Relaxed structures from a DFT study of a Ge dangling bond (backed by two Ge and one O) near the interface of SiO2 on Ge(001)

They can include metastable forms and reference structures, such as a clean host or a free molecule. Learned potentials proposed many of the starting structures, and made any amorphous part.

A reaction's end (Ge96H4O71Si30), relaxed in r2SCAN:
201
Lattice="11.3532 0 0 0 11.3532 0 -0.0758 -0.4005 28.642" pbc="T T T"
O 11.332 5.69 0.362
O 5.637 11.214 0.371
Ge 9.821 10.111 0.633
Ge 6.936 6.859 0.802
Ge 10.268 4.37 0.882
Ge 3.642 3.689 1.042
Ge 4.507 10.04 1.05
Ge 6.691 1.111 1.053
Ge 2 1.843 1.094
Ge 1.13 6.787 1.144
Ge 11.166 8.576 2.149
Ge 8.429 5.46 2.159
Ge 0.054 2.736 2.292
Ge 5.655 8.333 2.314
Ge 8.437 11.271 2.273
Ge 5.456 2.728 2.362
Ge 2.704 5.463 2.427
Ge 2.853 11.291 2.367
Ge 9.814 7.021 3.58
Ge 1.325 9.839 3.641
Ge 9.896 1.329 3.653
Ge 7.019 4.111 3.66
Ge 4.186 6.939 3.706
Ge 7.094 9.774 3.719
Ge 4.219 1.27 3.878
Ge 1.318 4.113 3.88
Ge 8.456 2.718 5.086
Ge 5.633 5.544 5.113
Ge 11.219 5.62 5.109
Ge 2.743 8.397 5.072
Ge 8.475 8.36 5.134
Ge 11.293 11.25 5.096
Ge 2.771 2.694 5.24
Ge 5.667 11.181 5.176
Ge 7.077 1.289 6.548
Ge 9.83 4.173 6.523
Ge 1.334 6.996 6.533
Ge 7.027 6.966 6.545
Ge 4.168 9.785 6.531
Ge 9.892 9.809 6.528
Ge 1.326 1.28 6.584
Ge 4.22 4.143 6.57
Ge 11.268 2.752 7.934
Ge 2.771 5.57 7.947
Ge 5.594 8.377 7.942
Ge 5.643 2.709 7.962
Ge 8.43 5.556 7.976
Ge 11.297 8.414 7.977
Ge 2.76 11.212 7.964
Ge 8.472 11.214 7.958
Ge 9.878 1.315 9.344
Ge 4.208 1.276 9.356
Ge 1.354 4.142 9.368
Ge 7.035 4.132 9.405
Ge 4.192 6.974 9.377
Ge 9.856 6.987 9.382
Ge 1.355 9.822 9.415
Ge 7.009 9.802 9.358
Ge 5.602 -0.142 10.794
Ge 11.276 -0.068 10.79
Ge 2.813 2.718 10.762
Ge 8.448 2.669 10.781
Ge 5.603 5.556 10.802
Ge 11.297 5.574 10.783
Ge 2.796 8.402 10.796
Ge 8.415 8.405 10.797
Ge 1.418 1.292 12.204
Ge 7.025 1.26 12.211
Ge 4.222 4.107 12.218
Ge 9.838 4.135 12.159
Ge 1.377 6.999 12.192
Ge 6.998 6.984 12.241
Ge 9.821 9.88 12.178
Ge 4.191 9.808 12.257
Ge 0.12 2.906 13.519
Ge 11.288 8.501 13.502
Ge 5.686 2.705 13.637
Ge 8.393 5.485 13.584
Ge 2.807 5.555 13.585
Ge 8.376 -0.152 13.697
Ge 2.76 -0.146 13.698
Ge 5.561 8.377 13.716
H 10.65 1.777 14.434
Ge 9.899 6.973 14.771
Ge 4.228 1.288 15.04
Ge 7.179 3.995 15.125
Ge 1.364 4.265 15.114
Ge 4.126 6.959 15.127
Ge 1.295 9.807 15.111
Ge 6.973 9.77 15.177
Ge 9.425 1.177 15.503
Ge 0.341 6.219 16.209
Ge 3.053 2.99 16.301
Ge 5.493 5.28 16.319
Ge 8.697 8.401 16.285
Ge 2.206 7.892 16.351
Ge 5.585 -0.07 16.562
Ge 10.91 10.85 16.557
Ge 9.137 3.418 16.711
O 4.188 4.217 16.888
O 10.057 9.338 16.898
O 6.753 0.987 17.386
O 2.431 2.324 17.83
O 6.349 5.698 17.829
O 10.834 6.042 17.762
O 8.25 7.554 17.757
H 2.498 8.214 17.815
O 4.617 10.513 17.861
O 5.724 8.17 18.106
O 11.283 -0.076 18.249
O 8.4 2.813 18.245
Si 6.886 7.086 18.463
Si 7.088 1.973 18.639
O 1.28 4.523 18.71
Si 5.165 9.431 18.946
O 5.849 2.949 18.96
Si 2.208 3.271 19.118
Si 0.149 5.58 19.16
O 8.92 10.583 19.333
Si 10.523 10.713 19.567
O 3.56 3.909 19.696
O 6.375 10.032 19.806
O 0.814 6.87 19.878
O 7.293 1.128 20
O 4.033 8.892 19.951
O 11.005 9.225 19.962
Si 5.078 3.707 20.139
O 10.413 4.872 20.103
O 7.201 7.038 20.07
Si 7.627 10.925 20.238
O 1.557 2.422 20.33
O 5.608 5.173 20.48
O 10.814 0.365 20.799
Si 0.489 8.162 20.797
O 9.532 2.627 21.245
Si 6.869 5.876 21.162
Si 9.58 4.242 21.328
O 8.088 4.829 21.273
Si 3.394 8.398 21.345
O 1.851 8.875 21.314
O 3.374 6.772 21.464
O 5.143 2.928 21.561
O 1.673 4.555 21.835
O 7.899 10.651 21.8
Si 10.432 1.454 21.922
Si 1.607 2.908 21.88
O 11.078 7.62 22.125
Si 2.685 5.685 22.463
O 0.363 2.176 22.581
O 4.189 9.079 22.582
O 2.887 2.419 22.72
O 10.317 4.615 22.727
O 6.472 6.372 22.662
Si 4.263 3.25 22.886
O 9.675 0.69 23.134
O 3.893 4.817 23.119
Si 8.19 0.069 23.19
O 7.173 1.305 23.406
O 1.804 6.566 23.502
O 4.863 0.133 23.556
Si 0.39 7.372 23.587
Si 4.348 9.998 23.906
O 5.082 2.711 24.149
O 8.337 5.354 24.15
Si 5.791 1.267 24.234
Si 9.922 5.139 24.197
Si 7.059 6.313 24.181
O 0.627 8.822 24.247
O 7.962 10.369 24.392
O 10.716 6.515 24.486
O 7.535 7.802 24.557
O 2.903 10.174 24.593
O 5.481 9.374 24.895
Si 7.08 9.236 25.131
Si 1.633 9.492 25.303
O 10.22 4.107 25.411
O 6.13 5.718 25.391
O 6.08 0.998 25.812
O 8.29 2.426 26.065
O 0.803 10.569 26.193
O 2.215 8.315 26.253
Si 9.199 3.668 26.59
H 9.638 7.932 26.622
O 7.476 9.27 26.712
Si 6.87 2.045 26.764
Si 6.535 4.97 26.794
O 6.006 3.433 26.853
O 8.166 4.898 26.939
Si 8.64 8.501 27.554
Si 2.444 8.349 27.845
Si 0.808 10.853 27.793
O 9.943 3.217 27.945
O 1.673 0.838 28.066
O 5.934 5.75 28.091
O 7.213 1.458 28.215
H 3.92 3.642 28.25
O 3.948 8.802 28.204
O 2.074 6.907 28.434
O 10.74 -0.326 28.541
O 1.458 9.504 28.475
O 8.068 7.396 28.566

A reaction's end (Ge96H4O71Si30), relaxed in HSE06:
201
Lattice="11.3532 0 0 0 11.3532 0 -0.0758 -0.4005 28.642" pbc="T T T"
O 11.321 5.704 0.388
O 5.634 11.211 0.385
Ge 9.84 10.111 0.634
Ge 6.928 6.865 0.805
Ge 10.269 4.378 0.891
Ge 6.69 1.109 1.046
Ge 2 1.843 1.104
Ge 3.646 3.685 1.053
Ge 1.134 6.791 1.142
Ge 4.507 10.037 1.055
Ge 8.428 5.466 2.162
Ge 11.173 8.576 2.157
Ge 0.052 2.737 2.299
Ge 5.648 8.327 2.326
Ge 8.439 11.267 2.267
Ge 5.459 2.719 2.37
Ge 2.705 5.464 2.429
Ge 2.853 11.287 2.371
Ge 9.815 7.022 3.584
Ge 9.891 1.325 3.657
Ge 7.02 4.11 3.662
Ge 4.182 6.935 3.718
Ge 1.327 9.838 3.651
Ge 7.095 9.772 3.718
Ge 4.217 1.265 3.884
Ge 1.318 4.114 3.883
Ge 8.451 2.714 5.093
Ge 5.631 5.536 5.118
Ge 11.216 5.618 5.112
Ge 2.738 8.391 5.083
Ge 8.474 8.36 5.137
Ge 11.29 11.246 5.102
Ge 2.769 2.69 5.242
Ge 5.667 11.174 5.178
Ge 9.83 4.168 6.528
Ge 1.33 6.987 6.541
Ge 7.028 6.961 6.544
Ge 4.169 9.779 6.536
Ge 9.89 9.803 6.535
Ge 1.324 1.275 6.588
Ge 7.069 1.284 6.556
Ge 4.219 4.134 6.576
Ge 11.263 2.743 7.94
Ge 5.592 8.366 7.943
Ge 5.631 2.698 7.977
Ge 2.767 5.556 7.952
Ge 8.429 5.552 7.979
Ge 11.289 8.4 7.985
Ge 2.759 11.204 7.967
Ge 8.471 11.212 7.961
Ge 4.189 1.268 9.377
Ge 9.872 1.31 9.355
Ge 1.352 4.127 9.376
Ge 7.034 4.126 9.404
Ge 4.188 6.962 9.377
Ge 9.857 6.967 9.399
Ge 1.347 9.815 9.412
Ge 7.01 9.792 9.353
Ge 11.274 -0.078 10.793
Ge 2.766 2.684 10.794
Ge 8.457 2.687 10.79
Ge 5.598 5.54 10.8
Ge 11.293 5.541 10.802
Ge 2.788 8.39 10.787
Ge 8.415 8.398 10.796
Ge 5.6 11.195 10.791
Ge 7.037 1.252 12.19
Ge 4.201 4.09 12.203
Ge 9.89 4.078 12.208
Ge 1.374 6.985 12.186
Ge 6.994 6.978 12.228
Ge 4.181 9.795 12.242
Ge 9.811 9.88 12.178
Ge 1.346 1.291 12.258
Ge 8.441 5.507 13.55
Ge 11.286 8.489 13.493
Ge 5.636 2.644 13.602
Ge 2.791 5.528 13.581
Ge 2.737 -0.168 13.673
Ge 8.397 -0.12 13.697
Ge 11.284 2.687 13.709
Ge 5.563 8.378 13.693
Ge 9.912 6.985 14.802
Ge 4.171 1.267 15.039
Ge 7.071 4.068 14.986
Ge 1.33 4.214 15.06
Ge 4.128 6.946 15.094
Ge 1.326 9.754 15.104
Ge 6.962 9.79 15.139
Ge 9.841 1.268 15.155
Ge 0.366 6.176 16.2
Ge 3.033 3.004 16.301
Ge 5.477 5.304 16.325
Ge 2.223 7.848 16.341
Ge 8.682 8.457 16.257
Ge 8.784 3.066 16.415
Ge 5.527 -0.108 16.535
Ge 11 10.904 16.503
H 9.87 4.135 16.56
O 9.927 9.55 16.819
O 4.221 4.188 16.864
O 6.618 1.004 17.366
O 8.249 7.64 17.748
O 2.433 2.345 17.839
O 6.437 5.69 17.774
O 10.864 6.044 17.76
H 2.519 8.179 17.802
O 4.599 10.438 17.833
O 8.359 2.724 18.105
O 5.694 8.097 18.135
O 11.292 -0.025 18.204
Si 6.922 7.079 18.451
Si 7.04 1.944 18.612
O 1.252 4.503 18.754
Si 5.17 9.393 18.937
O 5.876 2.975 19.002
Si 2.226 3.282 19.134
Si 0.143 5.59 19.171
O 8.96 10.584 19.345
Si 10.561 10.741 19.53
O 3.577 3.967 19.65
O 6.415 10.007 19.733
O 0.815 6.88 19.885
O 11.077 9.261 19.907
O 7.297 1.104 19.958
O 4.061 8.902 19.984
Si 5.073 3.743 20.146
O 10.391 4.918 20.118
O 7.263 7.01 20.051
Si 7.643 10.907 20.209
O 1.65 2.411 20.366
O 5.619 5.202 20.48
O 10.859 0.394 20.757
Si 0.51 8.19 20.782
O 9.56 2.64 21.219
Si 6.894 5.879 21.16
Si 9.584 4.251 21.335
O 8.082 4.805 21.293
O 1.871 8.884 21.314
Si 3.41 8.409 21.368
O 3.384 6.785 21.497
O 5.086 2.967 21.566
O 1.699 4.553 21.847
O 7.871 10.645 21.777
Si 10.452 1.459 21.889
Si 1.634 2.909 21.909
O 11.08 7.682 22.112
Si 2.684 5.698 22.485
O 0.37 2.179 22.571
O 4.194 9.095 22.605
O 10.315 4.616 22.736
O 6.496 6.391 22.654
O 2.882 2.439 22.802
Si 4.255 3.277 22.921
O 9.678 0.677 23.075
Si 8.193 0.064 23.158
O 3.885 4.841 23.164
O 7.184 1.3 23.39
O 1.778 6.578 23.496
O 4.864 0.157 23.566
Si 0.38 7.407 23.574
Si 4.358 10.021 23.921
O 5.121 2.734 24.146
Si 5.81 1.282 24.229
Si 9.921 5.16 24.198
O 8.338 5.367 24.153
Si 7.064 6.327 24.179
O 0.638 8.844 24.249
O 7.982 10.368 24.362
O 10.698 6.55 24.46
O 7.532 7.813 24.557
O 2.917 10.193 24.61
O 5.501 9.405 24.899
Si 7.099 9.253 25.124
Si 1.643 9.509 25.308
O 10.225 4.145 25.422
O 6.135 5.732 25.388
O 6.103 1.018 25.803
O 8.301 2.45 26.075
O 0.811 10.584 26.196
O 2.221 8.331 26.253
Si 9.203 3.695 26.596
H 9.621 7.888 26.642
O 7.512 9.299 26.696
Si 6.879 2.064 26.764
O 6.013 3.448 26.847
Si 6.537 4.984 26.79
O 8.165 4.919 26.94
Si 8.643 8.509 27.56
Si 2.443 8.355 27.844
Si 0.817 10.864 27.795
O 9.939 3.245 27.951
O 1.674 0.848 28.076
O 5.94 5.755 28.09
O 7.198 1.473 28.214
O 3.945 8.788 28.221
H 3.925 3.637 28.258
O 2.054 6.916 28.422
O 10.751 -0.328 28.543
O 1.469 9.516 28.472
O 8.025 7.455 28.595

A reaction's end (Ge96H4O71Si30), relaxed in HSE06:
201
Lattice="11.3532 0 0 0 11.3532 0 -0.0758 -0.4005 28.642" pbc="T T T"
O 11.304 5.702 0.38
O 5.616 11.215 0.394
Ge 9.826 10.115 0.631
Ge 6.923 6.865 0.789
Ge 10.254 4.378 0.892
Ge 3.633 3.689 1.049
Ge 6.669 1.113 1.059
Ge 1.987 1.847 1.1
Ge 1.116 6.791 1.135
Ge 4.498 10.04 1.074
Ge 8.412 5.466 2.158
Ge 11.159 8.579 2.152
Ge 0.041 2.743 2.298
Ge 5.647 8.327 2.324
Ge 8.428 11.274 2.264
Ge 5.44 2.726 2.377
Ge 2.691 5.469 2.422
Ge 2.836 11.294 2.375
Ge 9.798 7.027 3.578
Ge 1.309 9.842 3.647
Ge 9.877 1.336 3.653
Ge 7.004 4.116 3.661
Ge 4.17 6.942 3.709
Ge 7.086 9.778 3.715
Ge 4.198 1.273 3.889
Ge 1.306 4.121 3.88
Ge 8.436 2.723 5.09
Ge 5.615 5.545 5.112
Ge 11.201 5.626 5.105
Ge 2.726 8.398 5.074
Ge 8.462 8.368 5.134
Ge 11.274 11.257 5.093
Ge 2.752 2.701 5.243
Ge 5.654 11.181 5.174
Ge 9.814 4.177 6.523
Ge 1.315 6.998 6.533
Ge 7.013 6.969 6.537
Ge 4.155 9.786 6.529
Ge 9.869 9.825 6.525
Ge 1.307 1.284 6.583
Ge 7.051 1.296 6.553
Ge 4.201 4.149 6.571
Ge 11.247 2.751 7.933
Ge 2.752 5.571 7.948
Ge 5.579 8.374 7.936
Ge 5.61 2.712 7.97
Ge 8.413 5.564 7.972
Ge 11.271 8.424 7.962
Ge 2.745 11.214 7.959
Ge 8.453 11.229 7.962
Ge 6.991 9.803 9.348
Ge 4.17 1.282 9.37
Ge 9.853 1.33 9.357
Ge 1.338 4.135 9.365
Ge 7.015 4.138 9.394
Ge 4.176 6.976 9.375
Ge 9.841 6.999 9.374
Ge 1.327 9.828 9.397
Ge 5.587 -0.139 10.782
Ge 11.262 -0.066 10.785
Ge 2.749 2.693 10.794
Ge 8.439 2.714 10.79
Ge 5.584 5.552 10.797
Ge 11.282 5.577 10.758
Ge 2.766 8.41 10.772
Ge 8.4 8.414 10.791
Ge 7.027 1.264 12.188
Ge 4.194 4.091 12.198
Ge 9.854 4.172 12.164
Ge 1.371 6.983 12.166
Ge 6.973 7.003 12.224
Ge 4.133 9.836 12.226
Ge 9.802 9.898 12.174
Ge 1.3 1.321 12.262
Ge 11.26 8.464 13.464
Ge 5.66 2.68 13.605
Ge 11.215 2.762 13.647
Ge 2.784 5.525 13.571
Ge 8.392 5.53 13.576
Ge 2.723 -0.11 13.693
Ge 8.4 -0.108 13.71
Ge 5.511 8.401 13.651
Ge 9.914 6.991 14.824
Ge 7.21 3.947 15.046
Ge 1.319 4.196 15.038
Ge 1.394 9.635 15.043
Ge 4.204 1.296 15.053
Ge 9.534 1.641 15.09
Ge 4.183 6.897 15.068
Ge 6.911 9.791 15.087
H 10.844 0.793 15.974
Ge 0.366 6.139 16.202
Ge 8.64 8.505 16.21
Ge 3.058 3.035 16.299
Ge 5.57 5.251 16.281
Ge 2.28 7.756 16.336
Ge 5.56 -0.094 16.543
O 9.62 9.923 16.616
Ge 11.181 10.676 16.622
Ge 9.112 3.504 16.779
O 4.207 4.264 16.858
O 6.675 1.001 17.358
O 6.546 5.722 17.708
O 2.455 2.364 17.835
O 10.866 6.057 17.772
O 8.273 7.766 17.761
H 2.532 8.184 17.781
O 4.645 10.449 17.851
O 8.4 2.726 18.231
O 5.691 8.074 18.163
O 0.067 11.059 18.318
Si 6.968 7.105 18.436
Si 7.055 1.944 18.615
O 1.3 4.54 18.724
O 5.864 2.976 18.945
Si 5.186 9.386 18.952
Si 2.237 3.298 19.129
Si 0.163 5.585 19.171
O 8.971 10.649 19.369
Si 10.56 10.669 19.642
O 3.586 3.942 19.7
O 6.44 9.961 19.767
O 0.819 6.873 19.895
O 7.221 1.091 19.974
O 7.332 6.994 20.029
O 4.045 8.92 19.981
Si 5.108 3.74 20.124
O 10.435 4.867 20.114
O 10.921 9.168 20.089
Si 7.634 10.916 20.23
O 1.593 2.451 20.344
O 5.657 5.208 20.424
O 10.914 0.363 20.811
Si 0.495 8.128 20.855
Si 6.935 5.862 21.127
O 9.594 2.603 21.239
Si 9.612 4.217 21.335
O 8.112 4.775 21.27
O 1.852 8.878 21.318
Si 3.398 8.412 21.362
O 5.185 2.977 21.549
O 3.378 6.788 21.491
O 7.894 10.659 21.794
Si 10.491 1.441 21.931
Si 1.648 2.918 21.898
O 1.707 4.562 21.878
O 11.134 7.55 22.186
Si 2.723 5.691 22.498
O 0.414 2.169 22.598
O 6.534 6.366 22.623
O 4.187 9.091 22.598
O 2.94 2.428 22.712
O 10.334 4.59 22.739
Si 4.309 3.266 22.878
O 9.704 0.667 23.114
O 3.941 4.828 23.127
Si 8.213 0.064 23.183
O 7.204 1.299 23.418
O 4.88 0.146 23.552
O 1.867 6.554 23.566
Si 0.443 7.337 23.649
Si 4.36 10.017 23.912
O 5.128 2.719 24.132
O 8.378 5.38 24.148
Si 5.816 1.269 24.232
Si 9.95 5.116 24.212
Si 7.089 6.319 24.155
O 0.653 8.802 24.278
O 7.988 10.363 24.38
O 10.779 6.462 24.535
O 7.532 7.813 24.53
O 2.916 10.198 24.596
O 5.498 9.396 24.892
Si 7.095 9.24 25.12
Si 1.658 9.505 25.314
O 10.216 4.069 25.414
O 6.155 5.719 25.358
O 6.077 1.006 25.811
O 8.284 2.415 26.087
O 0.817 10.58 26.192
O 2.255 8.341 26.26
Si 9.194 3.656 26.599
H 9.63 7.899 26.637
O 7.497 9.271 26.695
Si 6.853 2.055 26.77
O 6 3.448 26.832
Si 6.541 4.979 26.769
O 8.168 4.894 26.925
Si 8.643 8.502 27.557
Si 0.812 10.862 27.791
Si 2.444 8.354 27.854
O 9.927 3.223 27.96
O 1.662 0.85 28.073
O 5.946 5.764 28.062
O 7.164 1.483 28.227
O 3.942 8.775 28.249
H 3.919 3.639 28.255
O 2.034 6.914 28.414
O 10.741 -0.333 28.529
O 1.467 9.518 28.472
O 8.045 7.436 28.59
